Relaxed point defects in LiMoO2 (Pmmn)

Each is one defect in a periodic cell, named by the atoms that it adds and removes. Nearby atoms may have rearranged, and its site needn't be the most stable one. Unless it was free, the lattice is the bulk crystal's, which may come from another functional.

One Mo vacancy (Li24Mo23O48), relaxed in r2SCAN+U:
95
Lattice="6.2062 8.6007 0 -2.875 8.4292 -6.3726 0.4561 25.4591 0" pbc="T T T"
Li 1.22 26.532 -6.153
Li 1.149 22.273 -5.861
Li -2.119 9.514 -5.836
Li -2.046 13.779 -5.828
Li 1.015 13.814 -5.821
Li -1.912 17.977 -5.781
Li -1.867 22.234 -5.822
Li -1.857 26.459 -5.774
Li -1.785 30.723 -5.755
Li 1.21 18.054 -5.718
Li 1.316 30.811 -5.747
Li 1.237 35.005 -5.721
O 1.17 24.439 -5.603
O 1.249 28.644 -5.582
O -2.07 11.59 -5.506
O -1.939 15.885 -5.483
O 1.051 15.941 -5.478
O -1.895 20.108 -5.517
O 1.11 20.154 -5.525
O -1.876 24.354 -5.523
O -1.799 28.595 -5.52
O -1.688 32.865 -5.505
O 1.338 32.911 -5.529
O 1.399 37.124 -5.517
Mo 2.442 11.696 -4.05
Mo -0.387 20.126 -4.06
Mo -0.327 24.385 -4.116
Mo 2.668 24.465 -4.142
Mo -0.251 28.611 -4.101
Mo 2.756 28.677 -4.107
Mo 2.828 32.932 -4.057
Mo -0.647 7.431 -4.026
Mo -0.572 11.597 -4.034
Mo -0.442 15.888 -4.03
Mo 2.602 16.013 -3.99
Mo 2.63 20.193 -4.05
O -0.353 9.505 -3.908
O 2.511 13.842 -3.866
O 2.367 18.118 -3.896
O -0.354 22.254 -3.86
O 2.657 22.347 -3.865
O -0.295 26.493 -3.879
O 2.732 26.568 -3.876
O -0.212 30.734 -3.889
O 2.799 30.802 -3.878
O -0.594 13.753 -3.792
O -0.423 18.01 -3.792
O 2.882 35.042 -3.792
O 3.989 11.689 -2.496
O 4.104 15.897 -2.452
O 4.13 20.455 -2.505
O 1.176 24.411 -2.52
O 4.179 24.436 -2.496
O 1.257 28.649 -2.501
O 4.267 28.699 -2.496
O 4.382 32.93 -2.498
O 0.862 7.448 -2.429
O 0.924 11.679 -2.436
O 1.083 15.934 -2.41
O 1.134 20.171 -2.43
Mo 0.996 13.804 -2.264
Mo 4.034 13.83 -2.286
Mo 1.14 22.309 -2.281
Mo 1.214 26.529 -2.279
Mo 4.214 26.587 -2.286
Mo 1.285 30.766 -2.267
Mo 4.318 30.826 -2.276
Mo 4.441 35.051 -2.276
Mo 0.778 9.566 -2.208
Mo 1.219 18.047 -2.215
Mo 4.105 22.388 -2.23
O 2.364 9.571 -0.952
O 5.828 26.62 -0.96
O 2.353 5.342 -0.814
O 5.481 9.633 -0.794
O 2.505 13.803 -0.822
O 5.541 13.853 -0.809
Li 5.364 16.062 -0.769
O 2.431 18.076 -0.802
O 5.752 18.168 -0.812
O 2.719 22.382 -0.835
O 5.64 22.408 -0.837
O 2.717 26.552 -0.807
O 5.843 30.868 -0.82
Li 2.606 15.971 -0.637
Li 2.638 20.103 -0.574
Li 5.599 20.229 -0.585
Li 2.362 7.453 -0.505
Li 2.474 11.717 -0.522
Li 5.498 11.765 -0.498
Li 5.743 24.506 -0.497
Li 2.771 28.695 -0.484
Li 5.804 28.745 -0.517
Li 5.866 32.99 -0.456
Li 2.691 24.522 -0.439
